Relaxed structures from a DFT study of In on Cu's site at the top of the slip by 1/6[11-2] on (111) in Cu (Fm-3m)

They can include metastable forms and reference structures, such as a clean host or a free molecule. Learned potentials proposed many of the starting structures, and made any amorphous part.

A guest at one site (Cu131In), relaxed in r2SCAN with the slip held:
132
Lattice="7.5852 -4.3793 0 0 8.7586 0 -0.5942 -0.343 22.775" pbc="T T T"
Cu 6.32 -3.651 0.988
Cu 2.529 -1.459 0.985
Cu 5.059 -1.46 0.989
Cu 1.263 0.729 0.982
Cu 3.793 0.729 0.982
Cu 6.323 0.729 0.988
Cu 0.001 2.919 0.985
Cu 2.528 2.92 0.982
Cu 5.056 2.919 0.984
Cu 1.265 5.111 0.989
Cu 3.793 5.111 0.988
Cu -0.002 7.298 0.988
Cu 1.262 -0.73 3.041
Cu 3.795 -0.729 3.042
Cu 6.328 -0.733 3.048
Cu -0.001 1.458 3.041
Cu 2.527 1.459 3.034
Cu 5.057 1.457 3.04
Cu 6.314 3.646 3.045
Cu 1.266 3.651 3.042
Cu 3.79 3.651 3.04
Cu 2.529 5.846 3.048
Cu 5.057 -2.919 3.052
Cu 0.001 5.839 3.052
Cu 3.796 -2.18 5.114
Cu 6.327 -2.194 5.114
Cu -0.015 -0.008 5.091
Cu 2.528 0 5.093
Cu 5.071 -0.008 5.095
Cu 1.264 2.19 5.093
Cu 3.791 2.189 5.09
Cu 6.314 2.182 5.108
Cu 0.01 4.377 5.114
Cu 2.529 4.395 5.095
Cu 5.047 4.377 5.108
Cu 1.263 6.577 5.114
Cu 1.227 0.708 7.119
Cu 3.828 0.71 7.122
Cu 2.529 2.96 7.122
Cu 6.303 -3.659 7.166
Cu 2.53 -1.45 7.182
Cu 5.072 -1.463 7.178
Cu 6.337 0.718 7.17
Cu 0.009 2.916 7.182
Cu 5.049 2.915 7.169
Cu 1.269 5.124 7.178
Cu 3.791 5.129 7.17
Cu -0.017 7.288 7.166
Cu 1.208 -0.801 9.247
Cu -0.089 1.447 9.247
Cu 5.143 1.466 9.246
Cu 6.317 3.647 9.242
Cu 3.841 3.721 9.246
Cu 5.051 -2.909 9.254
Cu 3.828 -0.78 9.275
Cu 6.324 -0.729 9.257
In 2.526 1.458 9.297
Cu 1.239 3.705 9.275
Cu 0.006 5.829 9.254
Cu 2.531 5.841 9.257
Cu 4.472 -1.822 11.408
Cu 6.989 -1.797 11.392
Cu 0.673 0.388 11.39
Cu 5.729 0.385 11.395
Cu 4.458 2.574 11.392
Cu 6.988 2.581 11.373
Cu 0.659 4.784 11.408
Cu 3.198 4.769 11.395
Cu 5.729 4.761 11.373
Cu 1.938 6.951 11.392
Cu 3.226 0.34 11.505
Cu 1.907 2.624 11.505
Cu 6.992 -3.259 13.45
Cu 3.198 -1.098 13.493
Cu 5.72 -1.068 13.464
Cu 1.93 1.114 13.496
Cu 4.47 1.124 13.487
Cu 6.987 1.128 13.462
Cu 0.648 3.319 13.493
Cu 3.209 3.309 13.487
Cu 5.733 3.31 13.452
Cu 1.935 5.487 13.464
Cu 4.47 5.487 13.462
Cu 0.674 7.684 13.45
Cu 5.728 -2.531 15.52
Cu 1.933 -0.348 15.534
Cu 4.46 -0.343 15.534
Cu 6.983 -0.335 15.531
Cu 0.665 1.848 15.534
Cu 3.198 1.847 15.541
Cu 5.729 1.853 15.529
Cu 1.933 4.034 15.534
Cu 4.469 4.035 15.529
Cu 6.995 4.039 15.515
Cu 0.672 6.226 15.52
Cu 3.201 6.215 15.531
Cu 4.463 -1.804 17.586
Cu 6.989 -1.801 17.586
Cu 0.669 0.387 17.586
Cu 3.197 0.385 17.591
Cu 5.725 0.389 17.589
Cu 1.932 2.576 17.591
Cu 4.464 2.577 17.59
Cu 6.993 2.579 17.582
Cu 0.669 4.767 17.586
Cu 3.2 4.763 17.589
Cu 5.73 4.767 17.582
Cu 1.935 6.953 17.586
Cu 6.991 -3.262 19.644
Cu 3.199 -1.074 19.645
Cu 5.727 -1.073 19.645
Cu 1.934 1.116 19.646
Cu 4.462 1.117 19.647
Cu 6.991 1.118 19.644
Cu 0.669 3.307 19.645
Cu 3.198 3.306 19.647
Cu 5.727 3.307 19.644
Cu 1.934 5.496 19.645
Cu 4.463 5.495 19.644
Cu 0.67 7.685 19.644
Cu 5.727 -2.533 21.704
Cu 1.934 -0.343 21.701
Cu 4.464 -0.344 21.704
Cu 6.991 -0.343 21.703
Cu 0.67 1.847 21.701
Cu 3.198 1.846 21.702
Cu 5.727 1.846 21.703
Cu 1.934 4.037 21.704
Cu 4.462 4.036 21.703
Cu 6.99 4.036 21.702
Cu 0.67 6.227 21.704
Cu 3.199 6.226 21.703

A guest at one site (Cu131In), relaxed in r2SCAN with the slip held:
132
Lattice="7.5852 -4.3793 0 0 8.7586 0 -0.5942 -0.343 22.775" pbc="T T T"
Cu 6.32 -3.652 0.974
Cu 2.531 -1.459 0.975
Cu 5.065 -1.464 0.981
Cu 1.264 0.73 0.966
Cu 3.794 0.727 0.974
Cu 6.321 0.73 0.987
Cu 0.002 2.922 0.975
Cu 2.526 2.922 0.974
Cu 5.049 2.915 0.981
Cu 1.264 5.118 0.981
Cu 3.793 5.109 0.987
Cu -0.003 7.299 0.974
Cu 5.064 -2.927 3.048
Cu 1.264 -0.731 3.022
Cu 3.809 -0.739 3.027
Cu 6.331 -0.732 3.048
Cu -0.001 1.46 3.022
Cu 2.528 1.46 3.021
Cu 5.05 1.452 3.047
Cu 3.783 3.647 3.047
Cu 6.304 3.64 3.025
Cu 1.264 3.669 3.027
Cu -0.003 5.849 3.048
Cu 2.532 5.849 3.048
Cu -0.039 -0.023 5.046
Cu 2.568 -0.023 5.047
Cu 1.264 2.235 5.047
Cu 3.81 -2.197 5.111
Cu 6.329 -2.193 5.114
Cu 5.072 -0.011 5.11
Cu 3.784 2.185 5.112
Cu 6.304 2.182 5.108
Cu 0.002 4.398 5.111
Cu 2.527 4.398 5.11
Cu 5.042 4.368 5.108
Cu 1.265 6.577 5.114
Cu 6.247 -3.649 7.189
Cu 2.564 -1.523 7.196
Cu 5.056 -1.458 7.193
In 1.265 0.731 7.203
Cu 3.867 0.73 7.192
Cu 6.321 0.728 7.19
Cu 5.056 2.919 7.186
Cu -0.037 2.983 7.196
Cu 2.565 2.984 7.192
Cu 1.265 5.108 7.193
Cu 3.791 5.111 7.19
Cu -0.036 7.234 7.189
Cu 5.036 -2.908 9.269
Cu 3.784 -0.722 9.275
Cu 6.305 -0.727 9.281
Cu 2.584 1.492 9.347
Cu 5.08 1.471 9.27
Cu 1.267 3.638 9.275
Cu 3.814 3.664 9.27
Cu 6.325 3.652 9.26
Cu -0.001 5.815 9.269
Cu 2.523 5.824 9.281
Cu 1.255 -0.778 9.351
Cu -0.046 1.476 9.351
Cu 4.463 -1.802 11.397
Cu 6.981 -1.784 11.427
Cu 0.675 0.39 11.429
Cu 3.196 0.374 11.423
Cu 5.723 0.395 11.399
Cu 1.922 2.581 11.423
Cu 4.455 2.572 11.39
Cu 6.998 2.58 11.381
Cu 0.671 4.766 11.397
Cu 3.204 4.758 11.399
Cu 5.733 4.77 11.381
Cu 1.946 6.938 11.427
Cu 5.729 3.308 13.447
Cu 6.987 -3.261 13.468
Cu 3.2 -1.077 13.474
Cu 5.72 -1.066 13.467
Cu 1.935 1.117 13.479
Cu 4.463 1.12 13.465
Cu 6.991 1.119 13.455
Cu 0.668 3.309 13.474
Cu 3.202 3.305 13.465
Cu 1.937 5.487 13.467
Cu 4.465 5.495 13.455
Cu 0.67 7.682 13.468
Cu 5.725 -2.531 15.52
Cu 1.933 -0.345 15.526
Cu 4.461 -0.341 15.525
Cu 6.989 -0.341 15.522
Cu 0.668 1.847 15.526
Cu 3.2 1.848 15.526
Cu 5.728 1.849 15.517
Cu 1.935 4.034 15.525
Cu 4.466 4.036 15.517
Cu 6.99 4.036 15.519
Cu 0.671 6.223 15.52
Cu 3.2 6.223 15.522
Cu 4.462 -1.803 17.58
Cu 6.99 -1.802 17.58
Cu 0.669 0.386 17.58
Cu 3.198 0.387 17.582
Cu 5.727 0.388 17.579
Cu 1.934 2.576 17.582
Cu 4.464 2.577 17.579
Cu 6.991 2.576 17.578
Cu 0.67 4.766 17.58
Cu 3.2 4.765 17.579
Cu 5.727 4.766 17.578
Cu 1.934 6.954 17.58
Cu 6.991 -3.263 19.635
Cu 3.199 -1.074 19.638
Cu 5.727 -1.072 19.638
Cu 1.934 1.117 19.636
Cu 4.462 1.117 19.638
Cu 6.991 1.117 19.638
Cu 0.67 3.308 19.638
Cu 3.198 3.306 19.638
Cu 5.726 3.306 19.637
Cu 1.935 5.496 19.638
Cu 4.463 5.495 19.638
Cu 0.67 7.685 19.635
Cu 5.728 -2.534 21.694
Cu 1.935 -0.344 21.691
Cu 4.465 -0.344 21.698
Cu 6.992 -0.341 21.698
Cu 0.67 1.848 21.691
Cu 3.197 1.846 21.694
Cu 5.724 1.846 21.697
Cu 1.934 4.039 21.698
Cu 4.461 4.035 21.697
Cu 6.99 4.035 21.691
Cu 0.67 6.228 21.694
Cu 3.201 6.225 21.698

A guest at one site (Cu131In), relaxed in r2SCAN with the slip held:
132
Lattice="7.5852 -4.3793 0 0 8.7586 0 -0.5942 -0.343 22.775" pbc="T T T"
Cu 6.32 -3.649 0.956
Cu 2.546 -1.47 0.96
Cu 5.067 -1.462 0.982
Cu 1.265 0.73 0.956
Cu 3.786 0.722 0.982
Cu 6.318 0.74 0.982
Cu 0 2.939 0.96
Cu 2.519 2.917 0.982
Cu 5.04 2.91 0.96
Cu 1.268 5.119 0.982
Cu 3.799 5.102 0.982
Cu 0 7.298 0.956
Cu 5.064 -2.924 3.048
Cu 1.305 -0.754 2.979
Cu 3.808 -0.741 3.045
Cu 6.323 -0.711 3.045
Cu 0 1.507 2.979
Cu 2.52 1.455 3.048
Cu 5.04 1.452 3.044
Cu 3.777 3.638 3.044
Cu 6.281 3.626 2.979
Cu 1.262 3.668 3.045
Cu 0 5.848 3.048
Cu 2.546 5.831 3.045
Cu 3.793 -2.19 5.128
Cu 6.284 -2.126 5.128
In 0 0 5.128
Cu 2.602 0 5.128
Cu 5.057 0 5.127
Cu 6.284 2.126 5.127
Cu 3.792 2.19 5.127
Cu 1.301 2.253 5.128
Cu 0 4.379 5.128
Cu 2.528 4.379 5.127
Cu 4.983 4.379 5.127
Cu 1.301 6.505 5.128
Cu 2.521 -1.455 7.207
Cu 5.039 -1.452 7.21
Cu 3.808 0.741 7.209
Cu 6.323 0.711 7.209
Cu 0 2.911 7.207
Cu 2.545 2.927 7.209
Cu 5.065 2.924 7.205
Cu 1.262 5.09 7.21
Cu 3.777 5.121 7.209
Cu 6.28 -3.626 7.276
Cu 1.306 0.754 7.277
Cu 0 7.252 7.276
Cu 5.039 -2.912 9.296
Cu 1.265 -0.729 9.3
Cu 3.787 -0.723 9.275
Cu 6.317 -0.741 9.273
Cu 0.002 1.46 9.3
Cu 2.55 1.472 9.296
Cu 5.067 1.461 9.27
Cu 1.267 3.641 9.275
Cu 6.32 3.649 9.299
Cu 3.799 3.658 9.27
Cu -0.003 5.82 9.296
Cu 2.517 5.841 9.273
Cu 4.458 -1.796 11.4
Cu 6.987 -1.8 11.402
Cu 0.67 0.387 11.411
Cu 3.197 0.385 11.402
Cu 5.728 0.388 11.39
Cu 1.932 2.577 11.402
Cu 4.463 2.577 11.388
Cu 6.994 2.574 11.404
Cu 0.673 4.759 11.4
Cu 3.2 4.767 11.39
Cu 5.726 4.77 11.404
Cu 1.935 6.951 11.402
Cu 6.99 -3.262 13.462
Cu 3.197 -1.072 13.46
Cu 5.725 -1.071 13.457
Cu 1.936 1.118 13.461
Cu 4.464 1.118 13.454
Cu 6.991 1.114 13.457
Cu 0.67 3.305 13.46
Cu 3.2 3.307 13.454
Cu 5.727 3.306 13.457
Cu 1.935 5.494 13.457
Cu 4.461 5.497 13.457
Cu 0.671 7.685 13.462
Cu 5.726 -2.532 15.515
Cu 1.934 -0.343 15.516
Cu 4.462 -0.342 15.514
Cu 6.991 -0.343 15.515
Cu 0.67 1.847 15.516
Cu 3.2 1.847 15.514
Cu 5.727 1.846 15.513
Cu 1.935 4.036 15.514
Cu 4.462 4.036 15.513
Cu 6.991 4.036 15.515
Cu 0.67 6.225 15.515
Cu 3.198 6.226 15.515
Cu 4.463 -1.803 17.572
Cu 6.991 -1.802 17.572
Cu 0.67 0.387 17.571
Cu 3.198 0.387 17.572
Cu 5.726 0.387 17.572
Cu 1.934 2.577 17.572
Cu 4.462 2.576 17.572
Cu 6.991 2.576 17.57
Cu 0.67 4.766 17.572
Cu 3.199 4.766 17.572
Cu 5.727 4.766 17.57
Cu 1.935 6.955 17.572
Cu 6.991 -3.262 19.626
Cu 3.2 -1.074 19.632
Cu 5.727 -1.071 19.632
Cu 1.933 1.116 19.628
Cu 4.461 1.116 19.632
Cu 6.991 1.118 19.628
Cu 0.67 3.309 19.632
Cu 3.197 3.305 19.632
Cu 5.725 3.306 19.626
Cu 1.936 5.495 19.632
Cu 4.464 5.495 19.628
Cu 0.671 7.685 19.626
Cu 5.729 -2.53 21.684
Cu 1.935 -0.346 21.684
Cu 4.463 -0.343 21.696
Cu 6.991 -0.334 21.69
Cu 0.668 1.849 21.684
Cu 3.191 1.842 21.69
Cu 5.724 1.847 21.684
Cu 1.934 4.036 21.696
Cu 4.461 4.033 21.684
Cu 6.991 4.036 21.676
Cu 0.673 6.226 21.684
Cu 3.206 6.222 21.69

A guest at one site (Cu131In), relaxed in r2SCAN with the slip held:
132
Lattice="7.5852 -4.3793 0 0 8.7586 0 -0.5942 -0.343 22.775" pbc="T T T"
Cu 5.057 -1.46 0.997
Cu 7.548 -1.395 0.997
In 1.264 0.73 0.997
Cu 3.866 0.73 0.997
Cu 6.321 0.73 0.997
Cu 5.057 2.92 0.997
Cu 7.548 2.856 0.997
Cu 2.565 2.983 0.997
Cu 1.264 5.109 0.997
Cu 3.793 5.109 0.997
Cu 6.247 5.109 0.997
Cu 2.566 7.235 0.997
Cu 5.042 -2.909 3.08
Cu 1.264 -0.777 3.146
Cu 3.785 -0.726 3.077
Cu 6.304 -0.722 3.08
Cu -0.041 1.483 3.146
Cu 2.569 1.483 3.146
Cu 5.072 1.471 3.08
Cu 1.264 3.641 3.077
Cu 3.81 3.657 3.08
Cu 6.329 3.654 3.077
Cu 0.002 5.82 3.08
Cu 2.527 5.82 3.08
Cu 3.783 -2.188 5.142
Cu 5.05 0.007 5.143
Cu 6.331 2.192 5.143
Cu -0.003 4.37 5.142
Cu 2.531 4.37 5.143
Cu 5.063 4.387 5.143
Cu 6.304 -2.18 5.164
Cu 0 0 5.169
Cu 2.529 0 5.168
Cu 1.264 2.191 5.168
Cu 3.81 2.199 5.164
Cu 1.264 6.549 5.164
Cu 6.32 -3.647 7.215
Cu 2.527 -1.462 7.214
Cu 5.049 -1.456 7.208
Cu 1.265 0.73 7.223
Cu 3.794 0.733 7.215
Cu 6.321 0.73 7.203
Cu -0.003 2.919 7.214
Cu 2.531 2.919 7.215
Cu 5.064 2.924 7.208
Cu 1.264 5.101 7.208
Cu 3.792 5.109 7.203
Cu 0.002 7.297 7.215
Cu 5.055 -2.918 9.268
Cu 1.264 -0.731 9.274
Cu 3.791 -0.729 9.271
Cu 6.319 -0.73 9.268
Cu -0.001 1.46 9.274
Cu 2.53 1.461 9.274
Cu 5.059 1.461 9.268
Cu 1.264 3.648 9.271
Cu 3.795 3.65 9.268
Cu 6.322 3.65 9.271
Cu 0 5.837 9.268
Cu 2.528 5.837 9.268
Cu 4.463 -1.803 11.384
Cu 6.99 -1.801 11.384
Cu 0.67 0.387 11.385
Cu 3.199 0.387 11.385
Cu 5.726 0.387 11.383
Cu 1.934 2.577 11.385
Cu 4.463 2.576 11.383
Cu 6.991 2.576 11.383
Cu 0.67 4.766 11.384
Cu 3.198 4.766 11.383
Cu 5.726 4.767 11.383
Cu 1.935 6.955 11.384
Cu 6.991 -3.263 13.441
Cu 3.199 -1.073 13.442
Cu 5.727 -1.073 13.443
Cu 1.934 1.117 13.441
Cu 4.463 1.116 13.443
Cu 6.991 1.117 13.443
Cu 0.67 3.307 13.442
Cu 3.198 3.307 13.443
Cu 5.726 3.306 13.442
Cu 1.935 5.496 13.443
Cu 4.463 5.495 13.443
Cu 0.67 7.686 13.441
Cu 5.728 -2.533 15.498
Cu 1.935 -0.344 15.495
Cu 4.464 -0.344 15.501
Cu 6.991 -0.341 15.501
Cu 0.67 1.848 15.495
Cu 3.197 1.846 15.498
Cu 5.725 1.846 15.501
Cu 1.934 4.038 15.501
Cu 4.461 4.035 15.501
Cu 6.99 4.035 15.495
Cu 0.67 6.228 15.498
Cu 3.2 6.225 15.501
Cu 0.67 0.387 17.545
Cu 4.47 -1.807 17.559
Cu 6.993 -1.801 17.553
Cu 3.2 0.384 17.553
Cu 5.727 0.387 17.565
Cu 1.933 2.579 17.553
Cu 4.455 2.572 17.559
Cu 6.988 2.577 17.553
Cu 0.67 4.775 17.559
Cu 3.199 4.766 17.565
Cu 5.725 4.763 17.553
Cu 1.937 6.956 17.553
Cu 6.99 -3.262 19.6
Cu 3.215 -1.083 19.605
Cu 5.737 -1.075 19.626
Cu 1.935 1.117 19.6
Cu 4.456 1.109 19.626
Cu 6.988 1.126 19.626
Cu 0.67 3.326 19.605
Cu 3.189 3.304 19.626
Cu 5.71 3.297 19.604
Cu 1.937 5.506 19.626
Cu 4.469 5.489 19.626
Cu 0.67 7.685 19.6
Cu 1.975 -0.367 21.623
Cu 0.67 1.894 21.623
Cu 6.95 4.013 21.623
Cu 5.734 -2.537 21.692
Cu 4.478 -0.354 21.689
Cu 6.993 -0.324 21.689
Cu 3.191 1.842 21.692
Cu 5.71 1.839 21.689
Cu 4.447 4.025 21.689
Cu 1.933 4.055 21.689
Cu 0.67 6.234 21.692
Cu 3.216 6.218 21.689

A guest at one site (Cu131In), relaxed in r2SCAN with the slip held:
132
Lattice="7.5852 -4.3793 0 0 8.7586 0 -0.5942 -0.343 22.775" pbc="T T T"
Cu 6.338 -3.642 1.015
Cu 2.53 -1.478 1.014
Cu 5.055 -1.479 1.014
Cu 1.272 0.734 1.011
Cu 6.314 0.734 1.011
Cu -0.015 2.93 1.014
Cu 1.247 5.117 1.014
Cu 3.792 5.101 1.011
Cu 0.015 7.31 1.015
Cu 3.793 0.683 1.08
Cu 2.488 2.943 1.08
Cu 5.097 2.943 1.08
Cu 5.06 -2.929 3.077
Cu 1.274 -0.728 3.078
Cu 3.792 -0.749 3.099
Cu 6.311 -0.728 3.077
Cu 0.007 1.467 3.078
Cu 2.528 1.46 3.103
Cu 5.058 1.459 3.103
Cu 1.247 3.659 3.099
Cu 3.793 3.65 3.103
Cu 6.338 3.659 3.099
Cu -0.007 5.846 3.077
Cu 2.525 5.83 3.077
Cu 3.792 -2.198 5.144
Cu 6.321 -2.19 5.138
Cu 0.007 0.004 5.144
Cu 5.055 -0.002 5.15
Cu -0.008 4.383 5.144
Cu 2.526 4.379 5.15
Cu 1.264 6.569 5.138
Cu 2.53 -0.002 5.15
Cu 1.263 2.192 5.15
Cu 3.793 2.19 5.158
Cu 6.322 2.192 5.15
Cu 5.06 4.379 5.15
Cu 6.323 -3.649 7.201
Cu 2.529 -1.462 7.201
Cu 5.056 -1.462 7.201
Cu 1.265 0.731 7.205
Cu 3.793 0.729 7.208
Cu 6.32 0.731 7.205
Cu -0.002 2.921 7.201
Cu 2.527 2.92 7.208
Cu 5.058 2.92 7.207
Cu 1.262 5.11 7.201
Cu 3.793 5.108 7.205
Cu 0.002 7.3 7.201
Cu 5.057 -2.92 9.262
Cu 1.265 -0.73 9.262
Cu 3.793 -0.731 9.262
Cu 6.321 -0.73 9.262
Cu 0 1.46 9.262
Cu 2.528 1.46 9.263
Cu 5.057 1.46 9.263
Cu 1.263 3.65 9.262
Cu 3.793 3.65 9.263
Cu 6.322 3.65 9.262
Cu 0 5.839 9.262
Cu 2.528 5.839 9.262
Cu 4.463 -1.803 11.376
Cu 6.991 -1.803 11.377
Cu 0.669 0.386 11.376
Cu 3.198 0.387 11.375
Cu 5.728 0.386 11.376
Cu 1.934 2.577 11.375
Cu 4.463 2.577 11.375
Cu 6.991 2.576 11.376
Cu 0.67 4.767 11.376
Cu 3.198 4.767 11.376
Cu 5.726 4.766 11.376
Cu 1.934 6.956 11.377
Cu 6.989 -3.264 13.437
Cu 3.198 -1.071 13.433
Cu 5.729 -1.073 13.437
Cu 1.933 1.116 13.431
Cu 4.464 1.116 13.431
Cu 6.993 1.115 13.437
Cu 0.671 3.306 13.433
Cu 3.198 3.307 13.431
Cu 5.726 3.306 13.433
Cu 1.935 5.498 13.437
Cu 4.462 5.498 13.437
Cu 0.668 7.685 13.437
Cu 5.727 -2.533 15.5
Cu 1.931 -0.343 15.488
Cu 4.465 -0.342 15.488
Cu 6.998 -0.347 15.494
Cu 0.669 1.844 15.488
Cu 3.198 1.846 15.48
Cu 5.728 1.844 15.488
Cu 1.936 4.038 15.488
Cu 4.461 4.038 15.488
Cu 6.984 4.032 15.494
Cu 0.67 6.226 15.5
Cu 3.199 6.234 15.494
Cu 0.653 0.377 17.539
Cu 3.198 0.386 17.535
Cu 5.744 0.377 17.539
Cu 1.933 2.577 17.535
Cu 4.463 2.577 17.535
Cu 3.199 4.786 17.539
Cu 4.466 -1.793 17.561
Cu 6.998 -1.81 17.561
Cu 6.984 2.569 17.56
Cu 0.68 4.764 17.561
Cu 5.717 4.764 17.56
Cu 1.931 6.965 17.561
Cu 6.976 -3.274 19.623
Cu 3.198 -1.064 19.627
Cu 5.744 -1.081 19.624
Cu 1.894 1.093 19.558
Cu 4.503 1.093 19.558
Cu 7.006 1.106 19.624
Cu 0.677 3.302 19.627
Cu 5.719 3.302 19.627
Cu 3.198 3.353 19.558
Cu 1.936 5.515 19.624
Cu 4.461 5.515 19.624
Cu 0.653 7.678 19.623
Cu 5.727 -2.533 21.707
Cu 1.897 -0.407 21.706
Cu 4.5 -0.407 21.707
Cu 6.991 -0.343 21.707
Cu 0.596 1.847 21.706
In 3.198 1.847 21.707
Cu 5.801 1.847 21.707
Cu 6.991 4.036 21.707
Cu 1.897 4.101 21.707
Cu 4.5 4.1 21.707
Cu 0.67 6.226 21.707
Cu 3.198 6.226 21.707
